Relaxed structures: Pnna GeAsSe(001) on Pbca HfO2(001)

1 cell of GeAsSe(001) on 1 of HfO2(001), with [100] along [100]; the film is strained by −1.1% and −2.2% in the plane and +1.8% along its normal. The learned potential PET-MAD placed the film on the substrate, for up to three pairs of terminations. DFT then relaxed up to 6 Å on each side of the interface, with the rest of the substrate held and the rest of the film rigid, and the same atoms of each slab alone.

The interface (16 As, 16 Ge, 28 Hf, 56 O and 16 Se atoms), relaxed in r2SCAN+rVV10:
132
Lattice="5.037 0 0 0 9.9676 0 0 0 56" pbc="T T F"
O 2.62 4.955 7.437
O 4.933 9.943 7.439
O 0.306 2.807 7.7
O 2.214 7.791 7.699
Hf 3.788 3.776 8.463
Hf 3.769 8.76 8.465
Hf 0.967 1.214 8.639
Hf 1.555 6.196 8.638
O 2.897 2.089 9.046
O 4.663 7.073 9.045
O 0.092 4.8 9.763
O 2.43 9.782 9.764
O 2.598 4.78 9.942
O 4.961 9.766 9.942
O 0.425 2.192 10.401
O 2.095 7.175 10.4
Hf 3.688 1.139 10.915
Hf 3.872 6.123 10.912
Hf 1.298 3.841 11.297
Hf 1.223 8.825 11.298
O 3.108 2.874 11.793
O 4.449 7.86 11.793
O 2.475 0.21 12.343
O 0.046 5.194 12.342
O 4.986 0.265 12.513
O 2.572 5.249 12.513
O 0.662 2.902 13.093
O 1.856 7.885 13.093
Hf 3.807 3.836 13.555
Hf 3.749 8.819 13.555
Hf 1.288 1.148 13.921
Hf 1.23 6.132 13.921
O 3.181 2.082 14.383
O 4.375 7.066 14.383
O 2.506 4.749 14.98
O 0.012 9.733 14.98
O 5.025 4.749 15.103
O 2.531 9.733 15.103
O 0.662 2.082 15.7
O 1.856 7.066 15.7
Hf 3.807 1.148 16.162
Hf 3.749 6.132 16.162
Hf 1.288 3.836 16.528
Hf 1.23 8.819 16.528
O 3.181 2.902 16.99
O 4.375 7.885 16.99
O 2.506 0.234 17.587
O 0.012 5.218 17.587
O 5.025 0.234 17.71
O 2.531 5.218 17.71
O 0.662 2.902 18.307
O 1.856 7.885 18.307
Hf 3.807 3.836 18.769
Hf 3.749 8.819 18.769
Hf 1.288 1.148 19.135
Hf 1.23 6.132 19.135
O 3.181 2.082 19.597
O 4.375 7.066 19.597
O 2.467 4.715 20.181
O 0.051 9.703 20.178
O 2.564 9.752 20.345
O 4.992 4.767 20.35
O 0.61 2.104 20.9
O 1.912 7.085 20.895
Hf 3.823 1.144 21.388
Hf 3.731 6.12 21.393
Hf 1.18 3.843 21.779
Hf 1.338 8.824 21.766
O 2.98 2.804 22.293
O 4.578 7.792 22.275
O 0.079 0.229 22.76
O 2.439 5.2 22.767
O 2.619 0.167 22.896
O 4.937 5.154 22.907
O 0.443 2.889 23.634
O 2.093 7.856 23.595
Hf 4.05 8.748 24.035
Hf 3.509 3.76 24.068
Hf 1.337 1.197 24.215
Hf 1.206 6.185 24.224
O 3.009 2.054 24.906
O 4.552 7.052 24.896
O 2.205 4.847 25.224
O 0.399 9.742 25.184
Se 4.348 4.802 27.149
Se 0.673 1.604 27.243
As 1.644 7.333 27.214
As 3.337 9.094 27.22
Ge 2.301 0.737 28.728
Ge 0.033 3.263 28.747
Ge 2.727 5.702 28.654
Ge 5.026 8.214 28.792
As 3.374 2.343 30.246
As 1.717 4.145 30.253
Se 4.087 6.702 30.322
Se 0.941 9.673 30.376
Se 1.602 6.687 33.08
Se 3.443 9.748 33.079
As 0.882 2.357 33.279
As 4.167 4.107 33.288
Ge 2.526 8.217 34.604
Ge 4.833 0.745 34.746
Ge 0.214 5.725 34.749
Ge 2.524 3.225 34.892
As 4.17 7.345 36.216
As 0.881 9.095 36.214
Se 3.449 1.702 36.423
Se 1.607 4.761 36.414
Se 0.936 1.703 39.106
Se 4.129 4.761 39.107
As 1.657 7.337 39.31
As 3.401 9.094 39.317
Ge 0.009 3.228 40.634
Ge 2.32 0.743 40.782
Ge 2.738 5.72 40.779
Ge 0.01 8.209 40.92
As 3.403 2.363 42.245
As 1.647 4.106 42.244
Se 4.122 6.683 42.45
Se 0.929 9.743 42.443
Se 3.422 9.79 45.149
Se 1.615 6.661 45.151
As 0.881 2.376 45.408
As 4.161 4.112 45.409
Ge 2.518 8.228 46.646
Ge 4.814 0.746 46.833
Ge 0.224 5.745 46.839
Ge 2.519 3.245 47.018
As 4.154 7.369 48.272
As 0.88 9.085 48.269
Se 3.442 1.694 48.519
Se 1.601 4.794 48.521

The strained slab of Pnna GeAsSe(001) alone (16 As, 16 Ge and 16 Se atoms), relaxed in r2SCAN+rVV10:
48
Lattice="5.037 0 0 0 9.9676 0 0 0 34.56" pbc="T T F"
Se 0.921 1.621 6.53
Se 4.111 4.748 6.531
As 1.632 7.314 6.783
As 3.399 9.021 6.783
Ge 5.035 3.184 8.021
Ge 2.308 0.69 8.211
Ge 2.724 5.68 8.211
Ge 5.035 8.168 8.406
As 3.399 2.328 9.642
As 1.635 4.041 9.641
Se 4.117 6.601 9.896
Se 0.916 9.735 9.896
Se 1.601 6.629 12.596
Se 3.441 9.69 12.594
As 0.88 2.299 12.795
As 4.165 4.049 12.803
Ge 2.525 8.159 14.12
Ge 4.832 0.687 14.262
Ge 0.212 5.667 14.264
Ge 2.522 3.167 14.408
As 4.169 7.287 15.732
As 0.879 9.037 15.73
Se 3.448 1.644 15.939
Se 1.606 4.703 15.93
Se 0.934 1.645 18.621
Se 4.127 4.703 18.623
As 1.655 7.279 18.826
As 3.4 9.036 18.833
Ge 0.007 3.17 20.149
Ge 2.318 0.685 20.298
Ge 2.736 5.662 20.295
Ge 0.009 8.15 20.436
As 3.401 2.305 21.76
As 1.645 4.048 21.76
Se 4.12 6.625 21.965
Se 0.927 9.685 21.959
Se 1.613 6.603 24.666
Se 3.421 9.732 24.665
As 0.879 2.318 24.923
As 4.16 4.054 24.925
Ge 2.517 8.17 26.162
Ge 4.812 0.688 26.349
Ge 0.222 5.686 26.354
Ge 2.518 3.187 26.534
As 4.152 7.311 27.787
As 0.879 9.027 27.784
Se 3.44 1.636 28.035
Se 1.599 4.736 28.037
